Relaxed crystal structures

FeCr(PO4)2 (P21/m), relaxed in r2SCAN+U:
{"group": "P2_1/m", "cell": {"a": 4.747, "b": 5.708, "c": 9.792, "beta": 91.22}, "sites": [["Fe", "2e", 0.0502, 0.25, 0.2302], ["Cr", "2e", 0.4532, 0.25, 0.727], ["P", "2e", 0.6109, 0.25, 0.4128], ["P", "2e", 0.8973, 0.25, 0.9066], ["O", "2e", 0.2098, 0.25, 0.8826], ["O", "2e", 0.2956, 0.25, 0.3874], ["O", "2e", 0.6808, 0.25, 0.564], ["O", "2e", 0.8398, 0.25, 0.0578], ["O", "4f", 0.2598, 0.5431, 0.1695], ["O", "4f", 0.2448, 0.5404, 0.6631]]}

Li4Fe3Cr3Sb2O16 (Cm), relaxed in r2SCAN+U:
{"group": "Cm", "cell": {"a": 10.199, "b": 5.899, "c": 9.577, "beta": 90.53}, "sites": [["Li", "2a", 0, 0, 0], ["Li", "2a", 0.0003, 0, 0.4999], ["Li", "2a", 0.3366, 0, 0.5843], ["Li", "2a", 0.6695, 0, 0.0873], ["Fe", "2a", 0.1717, 0, 0.2756], ["Fe", "4b", 0.0864, 0.2549, 0.7757], ["Cr", "2a", 0.829, 0, 0.7762], ["Cr", "4b", 0.4156, 0.2451, 0.2761], ["Sb", "2a", 0.3355, 0, 0.0029], ["Sb", "2a", 0.6684, 0, 0.5009], ["O", "2a", -0.0001, 0, 0.1853], ["O", "2a", 0.1688, 0, 0.8962], ["O", "2a", 0.336, 0, 0.3819], ["O", "2a", 0.4831, 0, 0.1494], ["O", "2a", 0.5206, 0, 0.6411], ["O", "2a", 0.6681, 0, 0.8843], ["O", "2a", 0.8355, 0, 0.3926], ["O", "2a", 0.998, 0, 0.6861], ["O", "4b", 0.0837, 0.2498, 0.3951], ["O", "4b", 0.2452, 0.2797, 0.6436], ["O", "4b", 0.2632, 0.2246, 0.1437], ["O", "4b", 0.4168, 0.2507, 0.8948]]}

NaFeAs2O7 (C2), relaxed in r2SCAN+U:
{"group": "C2", "cell": {"a": 6.849, "b": 8.516, "c": 4.728, "beta": 101.45}, "sites": [["Na", "2a", 0, 0, 0], ["Fe", "2a", 0, 0.3867, 0], ["As", "4c", 0.2171, 0.7189, 0.4136], ["O", "2b", 0, 0.8003, 0.5], ["O", "4c", 0.1198, 0.207, 0.2747], ["O", "4c", 0.1686, 0.5459, 0.25], ["O", "4c", 0.2319, 0.3602, 0.8074]]}

NaFeAs2O7 (P21/c), relaxed in r2SCAN+U:
{"group": "P2_1/c", "cell": {"a": 7.645, "b": 7.967, "c": 10.005, "beta": 111.63}, "sites": [["Na", "4e", 0.2926, 0.4778, 0.2913], ["Fe", "4e", 0.2587, 0.0086, 0.2481], ["As", "4e", 0.0808, 0.2553, 0.4584], ["As", "4e", 0.6722, 0.2072, 0.4571], ["O", "4e", 0.8782, 0.1361, 0.4327], ["O", "4e", 0.1893, 0.2792, 0.6356], ["O", "4e", 0.0132, 0.4302, 0.3593], ["O", "4e", 0.2155, 0.1341, 0.4017], ["O", "4e", 0.528, 0.0714, 0.3432], ["O", "4e", 0.6997, 0.206, 0.6306], ["O", "4e", 0.6395, 0.4067, 0.3987]]}

NaFeAs2O7 (P21/c), relaxed in HSE06:
{"group": "P2_1/c", "cell": {"a": 7.653, "b": 8.059, "c": 10.002, "beta": 111.58}, "sites": [["Na", "4e", 0.2913, 0.4722, 0.2872], ["Fe", "4e", 0.2594, 0.0093, 0.2487], ["As", "4e", 0.0788, 0.2565, 0.4559], ["As", "4e", 0.672, 0.2068, 0.4555], ["O", "4e", 0.8787, 0.1384, 0.4335], ["O", "4e", 0.1894, 0.2841, 0.6316], ["O", "4e", 0.01, 0.4279, 0.3563], ["O", "4e", 0.2109, 0.1362, 0.3978], ["O", "4e", 0.5271, 0.0742, 0.3412], ["O", "4e", 0.697, 0.2008, 0.6277], ["O", "4e", 0.6406, 0.4033, 0.3974]]}

FeAlTiO5 (Cm), relaxed in r2SCAN+U:
{"group": "Cm", "cell": {"a": 9.592, "b": 3.67, "c": 9.899, "beta": 89.26}, "sites": [["Al", "2a", 0.188, 0, 0.25], ["Fe", "2a", 0.8175, 0, 0.7763], ["Ti", "2a", 0.1399, 0, 0.5771], ["Ti", "2a", 0.87, 0, 0.4342], ["Fe", "2a", 0.1385, 0, 0.9651], ["Al", "2a", 0.8651, 0, 0.077], ["O", "2a", 0.0427, 0, 0.1389], ["O", "2a", 0.057, 0, 0.3933], ["O", "2a", 0.9556, 0, 0.6214], ["O", "2a", 0.9548, 0, 0.9043], ["O", "2a", 0.2399, 0, 0.7495], ["O", "2a", 0.7527, 0, 0.2673], ["O", "2a", 0.3193, 0, 0.4332], ["O", "2a", 0.3155, 0, 0.1008], ["O", "2a", 0.702, 0, 0.9508], ["O", "2a", 0.693, 0, 0.5667]]}
